Relaxed structures: amorphous Zr46Hf31Ta23 oxide

A learned potential made each cell by melting and quenching, and DFT then relaxed it at 0 K.

A cell of the glass, with its volume free (Hf10O70Ta8Zr15), relaxed in r2SCAN+rVV10:
103
Lattice="10.9338 0 0 0 10.9338 0 0 0 10.9338" pbc="T T T"
Zr 0.117 1.745 0.008
O 3.706 10.089 0.027
O 9.481 0.347 0.202
Ta 3.204 0.905 0.317
Zr 5.901 6.643 0.286
O 1.003 3.54 0.922
O 9.23 8.3 0.948
O 3.769 2.688 1.043
O 9.516 2.71 1.064
O 4.765 4.896 1.066
O 4.249 7.69 1.223
O 1.445 0.703 1.272
Hf 8.013 1.393 1.268
O 10.281 6.029 1.305
O 7.138 10.475 1.275
Zr 2.732 4.646 1.432
O 6.162 2.486 1.829
O 6.932 6.445 2.046
Hf 10.349 4.17 2.136
O 3.744 0.548 2.379
Zr 8.816 7.016 2.562
O 2.662 6.092 2.791
Ta 4.577 2.239 2.931
O 8.649 4.87 2.949
O 10.873 10.198 2.924
Ta 3.924 7.596 3.086
O 2.83 3.165 3.235
O 2.575 8.866 3.155
Zr 1.828 10.705 3.183
O 8.175 0.97 3.251
Zr 6.694 10.303 3.365
O 10.546 2.535 3.514
O 5.403 8.832 3.453
O 0.591 4.776 3.646
O 8.238 8.884 3.715
Zr 6.789 4.975 3.85
O 10.491 7.304 3.882
O 5.008 6.183 4.036
O 5.538 1.118 4.241
O 5.099 3.64 4.181
Zr 10.247 9.246 4.462
Hf 1.312 3.079 4.613
O 7.748 6.602 4.597
O 1.684 1.117 4.685
O 7.574 3.187 4.727
Hf 9.125 1.97 4.759
Hf 0.938 6.237 5.026
O 1.167 9.73 5.307
O 9.691 0.127 5.426
O 2.81 7.09 5.393
O 6.915 10.09 5.51
Zr 4.097 5.206 5.642
O 2.104 4.625 5.65
Ta 7.262 8.04 5.749
O 3.684 9.659 5.848
Hf 5.966 2.488 5.92
O 6.222 4.769 5.974
O 10.695 2.612 6.167
O 5.493 7.9 6.201
O 9.078 8.776 6.349
O 10.44 5.48 6.363
O 4.144 3.167 6.471
O 0.529 7.72 6.507
Hf 0.723 0.456 6.583
O 7.875 1.49 6.667
Ta 2.303 8.644 6.807
Ta 5.157 9.804 7.051
O 5.087 0.799 7.153
Ta 8.417 10.565 7.152
O 2.001 1.758 7.271
O 7.797 6.752 7.259
O 4.481 5.621 7.581
Zr 9.815 7.134 7.608
O 6.991 9.256 7.703
Zr 10.676 4.026 7.808
O 1.589 10.012 7.817
O 10.104 0.05 7.852
Hf 6.68 5.12 7.914
O 8.537 4.172 7.96
O 6.254 3.063 8.073
Zr 3.651 2.152 8.206
O 1.645 4.435 8.284
O 2.329 7.31 8.334
O 4.041 9.193 8.384
Hf 8.093 2.264 8.718
O 7.878 0.194 8.985
Ta 3.011 5.551 8.963
O 10.454 5.933 9.097
O 10.134 2.532 9.192
O 9.55 8.418 9.276
O 3.916 3.863 9.45
O 4.427 6.779 9.795
O 2.018 1.549 9.894
O 4.663 1.473 9.982
O 6.509 5.074 9.976
Zr 3.187 8.324 10.275
O 7.32 2.414 10.524
O 6.801 8.241 10.492
Hf 8.256 9.545 10.546
O 2.232 5.848 10.727
Zr 10.68 7.287 10.692
Zr 5.473 3.329 10.754
O 1.296 8.435 10.835

A cell of the glass, with its volume free (Hf10O70Ta8Zr15), relaxed in r2SCAN+rVV10:
103
Lattice="10.7709 0 0 0 10.7709 0 0 0 10.7709" pbc="T T T"
O 4.138 3.27 0.022
Ta 10.031 6.009 0.002
Zr 2.776 10.26 0.133
Zr 10.157 10.187 0.239
O 1.407 0.974 0.328
O 8.966 7.492 0.325
O 9.781 1.538 0.651
O 1.088 6.533 0.847
Hf 6.993 8.419 0.776
Zr 4.925 5.274 1.096
O 3.869 1.049 1.217
Hf 2.534 2.642 1.23
O 5.313 7.318 1.266
O 8.316 9.966 1.431
O 6.64 1.656 1.532
O 3.008 9.259 1.863
Zr 9.571 3.06 2.026
O 10.039 5.37 2.012
O 0.12 9.546 2.038
O 2.789 4.695 2.1
O 0.766 2.932 2.398
O 5.067 3.706 2.468
O 7.872 4.319 2.53
O 7.702 7.256 2.522
O 5.872 9.431 2.471
Ta 7.162 0.046 2.653
Zr 1.132 5.883 2.82
Hf 4.373 8.091 2.987
O 8.478 1.64 3.206
O 4.59 6.044 3.166
O 2.149 7.52 3.34
Ta 1.453 9.524 3.28
O 1.791 0.618 3.421
Zr 6.661 2.951 3.419
Ta 8.593 5.993 3.445
O 3.134 2.629 3.745
O 5.809 1.067 3.901
Ta 3.832 4.491 3.957
O 10.25 6.785 4.161
O 10.005 3.813 4.257
O 7.893 10.117 4.253
O 1.834 4.685 4.45
O 3.39 9.59 4.389
Zr 3.804 0.829 4.474
Zr 1.028 2.538 4.451
O 0.397 9.326 4.836
O 5.552 4.005 4.916
O 7.547 5.797 4.968
O 4.945 7.761 4.952
Hf 8.432 0.885 5.336
O 7.757 2.863 5.287
O 10.377 1.405 5.411
O 3.728 5.362 5.721
O 2.222 1.03 5.925
O 4.624 1.819 6.047
Hf 0.061 7.685 6.038
Hf 5.766 6.286 6.122
O 1.921 6.987 6.05
Zr 3.375 8.517 6.246
O 0.844 3.399 6.343
Hf 9.575 3.926 6.328
Ta 1.934 5.029 6.608
O 10.674 5.619 6.601
Hf 6.145 3.017 6.707
O 9.258 10.564 6.859
Zr 0.546 0.18 7.025
O 7.223 1.218 7.017
O 1.439 9.186 7.134
O 7.238 7.033 7.183
O 4.113 10.171 7.163
O 7.782 4.107 7.425
O 2.958 3.5 7.547
O 4.652 7.59 7.47
O 5.415 4.846 7.564
O 9.65 8.089 7.55
Hf 3.472 1.4 7.684
O 7.015 9.543 7.94
O 9.813 3.027 8.231
O 2.479 5.804 8.299
O 1.567 1.296 8.402
Ta 8.188 0.214 8.46
O 5.156 2.486 8.556
Ta 8.154 7.672 8.62
Zr 5.152 9.222 8.826
O 10.128 0.413 9.048
Zr 4.052 4.424 8.991
O 8.595 5.85 9.267
O 0.256 6.526 9.298
O 4.027 0.389 9.447
Zr 7.916 3.879 9.396
O 7.506 1.694 9.58
O 6.48 7.706 9.721
O 8.581 9.459 9.744
Zr 0.195 2.3 9.758
O 3.481 8.589 9.805
Hf 2.066 7.137 9.925
O 1.049 9.114 10.355
O 1.564 3.535 10.465
O 6.318 4.528 10.481
O 3.641 5.875 10.46
Zr 5.448 1.509 10.621
O 5.97 10.122 10.606
O 9.523 4.008 10.765

A cell of the glass, with its volume free (Hf10O65Ta6Zr15), relaxed in r2SCAN+rVV10:
96
Lattice="10.5904 0 0 0 10.5904 0 0 0 10.5904" pbc="T T T"
Hf 3.144 0.705 0.035
O 3.436 6.773 0.039
Zr 6.48 1.035 0.264
O 0.834 6.967 0.421
O 8.556 1.588 0.698
O 2.364 9.352 0.731
O 6.111 5.407 0.89
O 8.788 4.134 1.048
Hf 4.183 8.467 1.001
O 1.434 4.525 1.144
O 4.865 10.471 1.087
O 10.438 9.586 1.302
O 7.525 10.06 1.286
Ta 7.991 5.847 1.389
O 7.931 7.73 1.547
O 1.634 0.9 1.581
O 3.574 2.467 1.596
O 6.351 2.742 1.562
Ta 4.822 3.879 1.552
Hf 9.349 0.428 2.293
Zr 1.524 2.816 2.256
Zr 1.01 6.368 2.413
Ta 1.45 9.545 2.542
O 2.636 7.815 2.575
O 10.092 2.392 2.699
O 9.6 6.185 2.696
O 5.119 8.076 2.759
Hf 8.082 3.212 3.008
Zr 6.994 8.926 2.96
O 4.211 4.643 3.138
O 7.375 5.161 3.117
O 1.169 4.683 3.465
O 7.724 1.295 3.567
O 0.521 8.145 3.687
O 8.739 9.637 3.735
O 2.877 10.146 3.736
O 0.382 0.141 3.756
O 2.187 2.51 4.202
O 5.919 10.056 4.285
O 6.228 3.119 4.351
O 7.378 7.546 4.442
Zr 3.959 8.549 4.533
O 9.118 3.943 4.614
Zr 8.765 6.024 4.707
Zr 4.06 3.557 4.894
Ta 6.299 1.239 5.004
O 4.411 1.541 4.968
Hf 0.551 3.741 5.125
Zr 10.202 9.329 5.219
Zr 2.314 0.792 5.515
O 2.724 7.414 5.694
O 2.463 4.523 5.8
O 0.052 5.566 5.9
O 5.254 8.088 6.061
O 3.601 9.931 6.13
O 9.271 7.64 6.156
Zr 7.136 8.586 6.27
O 0.582 2.186 6.352
O 7.554 2.166 6.392
O 7.641 5.629 6.432
O 0.99 10.12 6.355
O 8.765 10.14 6.556
O 6.337 0.053 6.711
O 5.01 3.572 6.709
Hf 1.793 6.125 6.881
O 2.906 1.856 7.278
Hf 6.97 3.953 7.292
Zr 3.779 8.702 7.71
Ta 7.916 0.773 7.78
Hf 8.982 6.461 8.048
O 7.385 7.866 8.119
O 4.615 6.91 8.172
Hf 1.041 1.789 8.334
O 2.757 4.925 8.313
O 1.971 7.908 8.298
O 8.598 4.47 8.419
O 0.322 6.041 8.462
O 9.594 1.364 8.552
Zr 4.011 3.168 8.56
O 5.787 4.563 8.825
O 7.247 2.324 8.94
O 9.637 8.497 9.23
O 7.228 10.355 9.293
O 1.388 0.086 9.355
O 0.321 3.48 9.398
O 3.935 9.678 9.398
O 2.452 2.409 9.707
O 4.862 1.731 9.784
Ta 5.042 6.111 9.772
Hf 0.907 8.744 9.834
Zr 9.03 3.048 9.862
Zr 1.591 5.292 9.938
O 8.292 6.408 10.068
Zr 7.823 8.532 10.184
O 3.983 4.426 10.482
O 5.818 7.807 10.461

A cell of the glass, with its volume free (Hf10O70Ta8Zr15), relaxed in r2SCAN+rVV10:
103
Lattice="10.8348 0 0 0 10.8348 0 0 0 10.8348" pbc="T T T"
Zr 10.406 3.437 0.102
Hf 0.812 6.577 0.059
Zr 8.097 0.589 0.393
O 9.868 5.372 0.495
Zr 5.385 6.538 0.53
O 6.489 1.581 1.036
O 3.664 10.579 1.027
Zr 2.881 3.579 1.127
Zr 2.604 8.926 1.081
O 1.017 2.619 1.388
O 4.65 8.236 1.447
O 4.192 2.273 1.848
O 9.223 2.766 1.757
O 9.317 0.077 1.86
O 4.398 5.026 1.853
O 1.249 7.236 1.876
O 1.299 10.526 2.205
O 6.395 6.692 2.332
Hf 10.779 1.312 2.629
O 9.246 8.21 2.664
O 6.635 10.253 2.657
O 6.67 3.621 2.798
Hf 5.83 1.481 2.955
O 1.958 4.712 3.112
O 9.727 5.229 3.18
O 2.928 8.751 3.197
Ta 5.696 5.247 3.302
Zr 5.362 8.753 3.304
Ta 8.616 3.683 3.431
Hf 2.181 6.714 3.563
Zr 8.514 9.976 3.608
O 4.408 0.095 3.704
Ta 2.524 10.686 3.683
O 7.791 1.494 3.809
O 1.753 1.625 3.862
O 4.324 6.772 3.867
O 10.312 2.807 4.01
Ta 9.136 6.941 3.989
O 7.604 5.535 4.12
O 10.258 0.126 4.239
O 7.309 8.216 4.308
O 0.301 6.967 4.408
Hf 1.314 3.532 4.64
O 5.565 2.292 4.809
O 3.134 3.441 5.232
O 5.385 5.047 5.196
O 9.489 8.804 5.243
O 8.107 3.419 5.33
O 1.941 9.989 5.315
O 4.871 8.899 5.384
O 7.601 10.559 5.539
O 2.41 6.602 5.632
Ta 7.196 1.593 5.805
O 9.133 6.411 6.043
Hf 4.471 6.889 5.965
Hf 0.056 10.261 6.003
Zr 7.244 5.099 6.239
O 0.652 4.533 6.371
Zr 0.464 6.692 6.424
Zr 7.719 8.606 6.43
Hf 4.306 2.587 6.482
O 6.472 7.011 6.45
O 0.319 1.403 6.614
O 5.618 0.908 6.779
O 3.104 0.883 6.905
O 6.022 3.526 7.134
Zr 4.434 10.077 7.079
O 0.455 8.509 7.25
O 8.2 1.888 7.368
O 3.668 8.184 7.502
O 9.505 10.329 7.575
O 4.561 5.57 7.667
O 6.303 9.446 7.8
O 2.835 3.116 7.97
Zr 9.908 1.413 8.178
Hf 1.136 4.224 8.331
O 7.48 5.154 8.256
O 1.607 6.193 8.382
O 8.272 7.923 8.36
Ta 2.338 1.256 8.719
Hf 3.519 6.777 8.898
O 0.893 10.828 8.874
Ta 5.76 4.31 9.022
O 10.019 4.368 8.98
O 3.809 0.005 9.1
Zr 10.455 9.093 9.102
O 0.708 2.423 9.243
O 5.501 2.566 9.502
O 10.253 7.115 9.538
Ta 6.954 8.817 9.549
O 5.289 7.705 9.604
Zr 8.567 5.976 9.772
O 9.2 1.842 10.138
O 4.29 5.087 10.072
O 8.737 9.792 10.092
O 2.999 2.12 10.381
O 6.337 10.43 10.386
O 1.035 8.726 10.538
O 1.487 4.615 10.577
O 6.782 4.956 10.574
Zr 4.747 1.014 10.801
O 2.933 7.097 10.796
O 7.419 7.42 10.821

A cell of the glass, with its volume free (Hf10O70Ta8Zr15), relaxed in r2SCAN+rVV10:
103
Lattice="10.9957 0 0 0 10.9957 0 0 0 10.9957" pbc="T T T"
O 0.54 2.634 0.278
Zr 1.491 9.606 0.343
Zr 4.225 5.13 0.408
O 0.142 0.22 0.509
O 6.815 8.124 0.661
O 6.977 2.37 0.764
Zr 10.81 6.836 0.805
O 1.746 7.665 0.991
Ta 5.286 9.292 1.003
Hf 4.933 1.914 1.128
O 10.513 8.84 1.085
O 8.759 6.182 1.271
O 5.576 0.014 1.451
O 2.665 5.36 1.536
O 9.338 1.58 1.705
Zr 9.41 10.41 1.746
O 5.02 6.427 1.804
Zr 1.086 1.535 1.932
O 4.942 3.942 2.145
O 2.06 10.506 2.053
O 3.143 2.035 2.198
Zr 3.016 7.105 2.542
O 4.31 8.732 2.499
Zr 7.715 2.366 2.727
O 7.884 9.477 2.719
O 10.772 6.389 2.77
O 5.833 1.828 3.135
O 0.46 3.101 3.15
O 7.438 4.356 3.168
Ta 5.589 5.344 3.317
Hf 8.808 5.926 3.298
O 0.021 0.294 3.376
O 6.86 6.8 3.688
O 1.708 7.992 3.757
O 8.446 1.061 4.108
Hf 4.07 2.336 4.131
O 3.978 6.159 4.192
Zr 1.863 10.014 4.188
O 9.082 7.594 4.404
Ta 7.412 8.756 4.437
O 3.309 0.545 4.504
O 9.869 4.923 4.691
Ta 0.422 3.784 4.842
O 5.115 4.115 4.846
O 5.999 10.109 4.792
Zr 0.087 7.284 4.902
O 2.461 3.405 4.968
O 0.089 9.355 5.076
O 1.33 5.569 5.223
Zr 10.17 0.213 5.338
O 8.491 9.909 5.417
O 3.076 9.262 5.577
Hf 7.17 0.735 5.711
O 5.25 1.659 5.747
O 10.465 2.41 5.737
Hf 3.239 5.147 5.901
O 7.597 2.773 5.98
Hf 4.371 10.627 6.047
O 1.146 0.496 6.109
O 6.764 7.914 6.153
Zr 5.978 3.66 6.796
O 10.62 7.197 6.841
O 8.808 0.77 6.945
O 5.152 5.797 6.874
O 3.859 3.685 7.195
O 6.16 10.853 7.404
Zr 9.154 2.828 7.523
O 2.496 6.199 7.551
Ta 5.715 7.446 7.552
O 3.379 0.553 7.672
O 10.702 4.083 7.753
O 4.46 8.835 7.792
O 10.956 10.097 7.935
Ta 1.21 0.536 8.011
O 7.576 4.224 8.076
Zr 10.27 8.283 8.374
O 8.448 9.09 8.353
O 5.746 2.531 8.469
O 1.814 2.341 8.618
O 10.618 1.553 8.788
Zr 7.541 10.668 8.924
Hf 3.742 2.723 8.961
O 6.796 7.099 9.004
O 8.069 1.678 9.221
Ta 2.22 6.446 9.344
Zr 4.116 10.382 9.25
Hf 0.519 3.708 9.537
O 1.119 8.038 9.498
O 1.998 10.548 9.516
O 2.686 4.431 9.734
Hf 7.048 3.376 9.897
O 5.956 9.982 10.027
O 9.312 3.566 10.134
O 3.929 6.728 10.053
O 9.44 7.2 10.067
O 0.622 5.622 10.276
O 4.078 1.127 10.356
O 4.903 3.394 10.597
Hf 9.67 1.593 10.654
Ta 7.68 6.795 10.719
O 6.678 5.195 10.814
O 8.638 10.747 10.889
O 3.664 9.311 10.975

A cell of the glass, with its volume free (Hf10O70Ta8Zr15), relaxed in r2SCAN+rVV10:
103
Lattice="10.9273 0 0 0 10.9273 0 0 0 10.9273" pbc="T T T"
Hf 4.593 1.068 0.066
O 0.306 4.946 0.112
O 6.837 8.118 0.121
O 10.694 1.328 0.231
O 2.638 2.223 0.208
O 4.451 8.175 0.358
O 4.138 5.571 0.469
Hf 2.542 8.881 0.534
O 9.049 6.629 0.601
Hf 7.507 10.078 0.785
O 3.311 10.756 1.135
O 8.418 2.886 1.191
O 6.241 0.624 1.303
Zr 0.02 6.773 1.41
O 6.083 4.643 1.47
Hf 8.152 5.015 1.531
O 0.869 8.735 1.721
Hf 5.092 6.816 1.754
O 9.139 10.645 1.84
O 4.368 2.126 2.017
O 0.829 2.894 1.992
Zr 9.924 1.464 2.112
Hf 2.445 1.475 2.15
Hf 6.29 2.565 2.199
O 3.345 7.716 2.341
O 9.892 5.135 2.47
O 0.831 0.267 2.635
O 7.094 6.536 2.718
O 7.06 9.464 2.789
O 1.159 6.078 2.911
O 10.013 8.077 3.204
O 7.575 3.91 3.4
Ta 0.498 9.484 3.45
O 7.331 1.422 3.592
O 4.655 5.956 3.571
Hf 0.345 4.272 3.667
Zr 8.098 8.038 3.725
O 9.912 2.573 3.865
Hf 2.791 6.643 3.947
O 2.548 1.962 4.095
O 5.117 3.448 4.35
O 1.995 8.819 4.333
O 4.526 10.698 4.381
O 2.337 4.621 4.464
Zr 6.41 5.215 4.536
Zr 6.466 10.618 4.612
O 10.434 10.519 4.746
O 5.78 8.401 4.839
Ta 8.276 2.549 5.04
Ta 3.453 3.153 5.171
O 10.338 4.933 5.219
O 7.959 6.614 5.204
O 8.079 9.245 5.523
Zr 3.955 9.276 5.685
O 3.266 7.158 5.831
O 7.517 3.975 5.91
O 7.475 1.043 5.981
O 10.422 7.897 6.18
O 5.692 6.033 6.274
O 9.725 2.322 6.444
O 1.658 2.957 6.544
Zr 9.955 9.777 6.48
O 4.001 1.988 6.644
Zr 9.585 6.176 6.614
Zr 6.724 7.88 6.637
O 5.775 10.212 6.642
O 3.614 4.427 6.891
O 2.698 10.192 6.917
Ta 4.066 6.209 7.405
O 4.786 8.13 7.505
Ta 0.067 3.009 7.576
O 10.669 4.863 7.77
O 7.947 6.559 7.785
Zr 6.962 0.242 8.025
O 0.344 10.136 8.023
O 8.927 10.768 7.969
Ta 3.078 2.708 8.143
O 6.936 2.172 8.441
O 2.525 6.601 8.388
O 7.161 8.812 8.506
O 1.292 1.588 8.605
Ta 2.162 10.591 8.661
O 10.223 7.103 8.854
O 1.67 3.94 9.039
O 3.637 1.007 9.055
O 5.286 6.177 9.076
O 9.993 2.82 9.296
O 4.322 3.622 9.251
Zr 0.904 5.97 9.315
Zr 5.286 8.589 9.53
O 3.289 9.269 9.458
Zr 8.388 7.38 9.671
Zr 10.13 10.724 9.781
O 5.749 10.571 9.871
Zr 8.026 2.676 9.971
O 8.198 0.659 10.301
O 7.47 4.824 10.292
O 1.166 10.163 10.339
Ta 5.424 4.655 10.399
O 9.16 9.168 10.458
Hf 0.843 3.007 10.748
O 1.435 7.222 10.848
O 5.96 2.703 10.896
